Relaxed crystal structures

La2BrCl2 (C2/m), relaxed in HSEsol:
{"group": "C2/m", "cell": {"a": 15.757, "b": 4.179, "c": 10.556, "beta": 116.37}, "sites": [["La", "4i", 0.0946, 0, 0.9459], ["La", "4i", 0.1408, 0.5, 0.2989], ["Cl", "4i", 0.228, 0.5, 0.1141], ["Br", "4i", 0.9474, 0.5, 0.2807], ["Cl", "4i", 0.1604, 0, 0.5078]]}

Sc2BrCl2 (C2/m), relaxed in HSEsol:
{"group": "C2/m", "cell": {"a": 15.777, "b": 3.526, "c": 10.052, "beta": 121.36}, "sites": [["Sc", "4i", 0.0759, 0, 0.9592], ["Sc", "4i", 0.1292, 0.5, 0.2786], ["Cl", "4i", 0.2103, 0.5, 0.116], ["Cl", "4i", 0.9577, 0.5, 0.2466], ["Br", "4i", 0.1582, 0, 0.5067]]}

Sc2BrCl2 (C2/m), relaxed in HSEsol:
{"group": "C2/m", "cell": {"a": 16.839, "b": 3.524, "c": 10.671, "beta": 126.69}, "sites": [["Sc", "4i", 0.0716, 0, 0.9663], ["Sc", "4i", 0.1355, 0.5, 0.2845], ["Br", "4i", 0.2222, 0.5, 0.1375], ["Cl", "4i", 0.9686, 0.5, 0.2379], ["Cl", "4i", 0.1663, 0, 0.4876]]}

Y4Ge2BrCl3 (P3m1), relaxed in HSEsol:
{"group": "P3m1", "cell": {"a": 4.065, "c": 19.222}, "sites": [["Ge", "1a", 0, 0, 0], ["Y", "1b", "1/3", "2/3", 0.0826], ["Cl", "1c", "2/3", "1/3", 0.1622], ["Cl", "1b", "1/3", "2/3", 0.3276], ["Y", "1c", "2/3", "1/3", 0.4067], ["Ge", "1a", 0, 0, 0.4896], ["Y", "1b", "1/3", "2/3", 0.5718], ["Br", "1c", "2/3", "1/3", 0.6626], ["Cl", "1b", "1/3", "2/3", 0.8379], ["Y", "1c", "2/3", "1/3", 0.9172]]}

Y2GeCl2 (P-3m1), relaxed in HSEsol:
{"group": "P-3m1", "cell": {"a": 4.046, "c": 9.45}, "sites": [["Ge", "1a", 0, 0, 0], ["Y", "2d", "1/3", "2/3", 0.1691], ["Cl", "2d", "2/3", "1/3", 0.3312]]}

Y4Si2BrCl3 (P3m1), relaxed in HSEsol:
{"group": "P3m1", "cell": {"a": 4.048, "c": 19.287}, "sites": [["Si", "1a", 0, 0, 0], ["Y", "1b", "1/3", "2/3", 0.0824], ["Cl", "1c", "2/3", "1/3", 0.162], ["Cl", "1b", "1/3", "2/3", 0.3279], ["Y", "1c", "2/3", "1/3", 0.4071], ["Si", "1a", 0, 0, 0.4898], ["Y", "1b", "1/3", "2/3", 0.5717], ["Br", "1c", "2/3", "1/3", 0.6625], ["Cl", "1b", "1/3", "2/3", 0.8381], ["Y", "1c", "2/3", "1/3", 0.9175]]}

Y4Ge2BrCl3 (Pm), relaxed in HSEsol:
{"group": "Pm", "cell": {"a": 7.041, "b": 4.066, "c": 9.654, "beta": 90.03}, "sites": [["Ge", "1a", 0, 0, 0], ["Ge", "1b", 0.5005, 0.5, 0.0014], ["Y", "1a", 0.3311, 0, 0.1652], ["Y", "1b", 0.8363, 0.5, 0.1643], ["Y", "1a", 0.6661, 0, 0.8361], ["Y", "1b", 0.1674, 0.5, 0.8354], ["Br", "1a", 0.6675, 0, 0.3452], ["Cl", "1b", 0.1669, 0.5, 0.3234], ["Cl", "1a", 0.3327, 0, 0.6778], ["Cl", "1b", 0.8339, 0.5, 0.6784]]}

Y4Ge2BrCl3 (R3m), relaxed in HSEsol:
{"group": "R3m", "cell": {"a": 4.059, "c": 58.509}, "sites": [["Ge", "3a", 0, 0, 0], ["Y", "3a", 0, 0, 0.6939], ["Cl", "3a", 0, 0, 0.3867], ["Cl", "3a", 0, 0, 0.1111], ["Y", "3a", 0, 0, 0.8038], ["Ge", "3a", 0, 0, 0.4978], ["Y", "3a", 0, 0, 0.1915], ["Br", "3a", 0, 0, 0.888], ["Cl", "3a", 0, 0, 0.6133], ["Y", "3a", 0, 0, 0.3061]]}

Y4Ge2BrCl3 (P3m1), relaxed in HSEsol:
{"group": "P3m1", "cell": {"a": 3.948, "c": 20.362}, "sites": [["Ge", "1a", 0, 0, 0], ["Y", "1b", "1/3", "2/3", 0.0821], ["Cl", "1a", 0, 0, 0.166], ["Cl", "1b", "1/3", "2/3", 0.3248], ["Y", "1a", 0, 0, 0.4083], ["Ge", "1b", "1/3", "2/3", 0.4905], ["Y", "1c", "2/3", "1/3", 0.5719], ["Br", "1b", "1/3", "2/3", 0.6649], ["Cl", "1a", 0, 0, 0.834], ["Y", "1c", "2/3", "1/3", 0.9178]]}

Y4Ge2BrCl3 (Pmm2), relaxed in HSEsol:
{"group": "Pmm2", "cell": {"a": 4.026, "b": 5.666, "c": 11.911}, "sites": [["Ge", "1a", 0, 0, 0.0833], ["Y", "1b", 0, 0.5, 0.07], ["Cl", "1d", 0.5, 0.5, 0.242], ["Y", "1c", 0.5, 0, 0.2489], ["Br", "1a", 0, 0, 0.4129], ["Ge", "1d", 0.5, 0.5, 0.8999], ["Y", "1c", 0.5, 0, 0.9128], ["Cl", "1a", 0, 0, 0.7406], ["Y", "1b", 0, 0.5, 0.7324], ["Cl", "1d", 0.5, 0.5, 0.5865]]}

Y2GeCl2 (Pmmn), relaxed in HSEsol:
{"group": "Pmmn", "origin": 2, "cell": {"a": 4.007, "b": 5.663, "c": 11.668}, "sites": [["Y", "2a", 0.25, 0.25, 0.0803], ["Y", "2a", 0.25, 0.25, 0.7353], ["Ge", "2b", 0.25, 0.75, 0.0938], ["Cl", "2b", 0.25, 0.75, 0.4149], ["Cl", "2b", 0.25, 0.75, 0.7431]]}
